Relaxed structures: CoAl with Pt on 5 of 10 Co sites

The cell and atoms relaxed within their starting symmetry. The learned potential PET-MAD chose the sites of any additives.

The crystal (Al10Co5Pt5), relaxed in r2SCAN:
{"group": "P-1", "cell": {"a": 6.624, "b": 6.642, "c": 6.649, "alpha": 90.26, "beta": 101.28, "gamma": 113.74}, "sites": [["Al", "2i", 0.2438, 0.4107, 0.4505], ["Al", "2i", 0.2546, 0.8017, 0.6411], ["Al", "2i", 0.2559, 0.6119, 0.0598], ["Al", "2i", 0.258, 0.1976, 0.8451], ["Al", "2i", 0.2644, 0.9873, 0.2605], ["Co", "1d", 0.5, 0, 0], ["Co", "2i", 0.0041, 0.4033, 0.7018], ["Co", "2i", 0.4944, 0.2017, 0.5988], ["Pt", "1b", 0, 0, 0.5], ["Pt", "2i", 0.0005, 0.7966, 0.9075], ["Pt", "2i", 0.4994, 0.6037, 0.7964]]}
